Relaxed point defects in PdAuTh4 (I422)

Each is one defect in a periodic cell, named by the atoms that it adds and removes. Nearby atoms may have rearranged, and its site needn't be the most stable one. Unless it was free, the lattice is the bulk crystal's, which may come from another functional.

One Th vacancy (Au8Pd8Th31), relaxed in r2SCAN:
47
Lattice="0 0 11.8528 7.4259 -7.4259 -5.9264 7.4259 7.4259 5.9264" pbc="T T T"
Au 7.41 -7.393 -2.973
Pd 11.121 -3.72 -2.965
Th 8.605 -4.919 -1.427
Th 6.235 -2.514 -1.425
Au 11.122 -3.69 -0.007
Th 6.229 -4.91 1.482
Th 8.59 -2.549 1.482
Th 4.894 -1.179 1.479
Th 12.303 -1.182 1.486
Th 2.569 1.194 1.499
Th 9.957 1.164 1.477
Pd 11.11 -3.673 2.99
Au 7.449 -0.017 2.97
Th 8.625 -4.904 4.388
Th 6.22 -2.534 4.39
Th 2.53 -1.183 4.445
Th 4.912 1.199 4.445
Th 6.22 4.897 4.437
Th 12.32 1.194 4.462
Th 8.61 2.507 4.453
Th 9.881 -1.223 4.565
Pd 7.426 -7.356 5.939
Au 3.746 -3.729 5.937
Pd 7.419 -0.018 5.928
Au 11.116 3.724 5.922
Au 11.077 -3.703 5.991
Th 6.321 -4.817 7.408
Th 12.36 -1.183 7.402
Th 4.907 -1.144 7.39
Th 2.534 1.181 7.41
Th 9.956 1.221 7.414
Th 6.22 2.536 7.407
Th 8.585 4.91 7.409
Au 7.436 -0.062 8.825
Pd 3.783 -3.713 8.877
Pd 11.112 3.711 8.901
Th 9.916 -1.258 10.251
Th 2.544 -1.169 10.371
Th 4.909 1.196 10.371
Th 12.333 1.182 10.354
Th 8.612 2.495 10.36
Th 6.208 4.899 10.383
Pd 7.466 -0.029 11.826
Pd 7.424 7.399 11.841
Th 6.249 2.507 13.335
Th 8.623 4.872 13.333
Au 7.437 7.403 14.82

One Pd vacancy (Au8Pd7Th32), relaxed in r2SCAN:
47
Lattice="0 0 11.8528 7.4259 -7.4259 -5.9264 7.4259 7.4259 5.9264" pbc="T T T"
Th 8.614 -4.892 -1.486
Th 6.232 -2.525 -1.484
Au 3.707 -3.707 0
Pd 7.426 0 0
Th 6.238 -4.892 1.486
Th 8.62 -2.525 1.484
Th 4.88 -1.178 1.48
Th 12.342 -1.189 1.486
Th 2.509 1.189 1.486
Th 9.972 1.178 1.48
Pd 11.135 -3.71 2.963
Au 0 0 2.99
Au 7.426 0 2.963
Pd 3.716 3.71 2.963
Th 8.615 -4.917 4.441
Th 6.248 -2.546 4.446
Th 2.534 -1.188 4.44
Th 9.951 -1.194 4.442
Th 4.901 1.194 4.442
Th 12.318 1.188 4.44
Th 8.604 2.546 4.446
Th 6.237 4.917 4.441
Au 3.719 -3.719 5.926
Pd 0 0 5.926
Pd 7.426 0 5.926
Au 3.719 3.719 5.926
Th 6.237 -4.917 7.412
Th 8.604 -2.546 7.407
Th 4.901 -1.194 7.411
Th 12.318 -1.188 7.412
Th 2.534 1.188 7.412
Th 9.951 1.194 7.411
Th 6.248 2.546 7.407
Th 8.615 4.917 7.412
Pd 3.716 -3.71 8.89
Au 0 0 8.863
Au 7.426 0 8.89
Pd 11.135 3.71 8.89
Th 2.509 -1.189 10.367
Th 9.972 -1.178 10.372
Th 4.88 1.178 10.372
Th 12.342 1.189 10.367
Th 8.62 2.525 10.368
Th 6.238 4.892 10.367
Au 3.707 3.707 11.853
Th 6.232 2.525 13.337
Th 8.614 4.892 13.339

One Au vacancy (Au7Pd8Th32), relaxed in r2SCAN:
47
Lattice="0 0 11.8528 7.4259 -7.4259 -5.9264 7.4259 7.4259 5.9264" pbc="T T T"
Pd 3.727 -3.727 -2.963
Th 8.596 -4.96 -1.492
Th 6.245 -2.555 -1.487
Au 11.133 -3.707 0
Pd 7.426 0 0
Th 6.235 -4.891 1.48
Th 8.621 -2.525 1.477
Th 4.871 -1.181 1.487
Th 12.386 -1.17 1.492
Th 2.466 1.17 1.492
Th 9.981 1.181 1.487
Pd 3.699 -3.699 2.963
Au 7.426 0 2.963
Pd 3.699 3.699 2.963
Th 8.616 -4.891 4.447
Th 6.23 -2.525 4.45
Th 2.466 -1.17 4.434
Th 9.981 -1.181 4.44
Th 4.871 1.181 4.44
Th 12.386 1.17 4.434
Th 8.621 2.525 4.45
Th 6.235 4.891 4.447
Au 3.719 -3.707 5.926
Pd 7.426 0 5.926
Au 11.133 3.707 5.926
Pd 0 0 5.966
Th 6.256 -4.96 7.419
Th 8.607 -2.555 7.413
Th 4.9 -1.196 7.403
Th 12.317 -1.191 7.406
Th 2.535 1.191 7.406
Th 9.951 1.196 7.403
Th 6.245 2.555 7.413
Th 8.596 4.96 7.419
Au 0 0 8.89
Au 7.426 0 8.89
Pd 3.727 3.727 8.89
Th 2.535 -1.191 10.373
Th 9.951 -1.196 10.376
Th 4.9 1.196 10.376
Th 12.317 1.191 10.373
Th 8.607 2.555 10.366
Th 6.256 4.96 10.361
Pd 0 0 11.813
Au 3.719 3.707 11.853
Th 6.23 2.525 13.329
Th 8.616 4.891 13.333
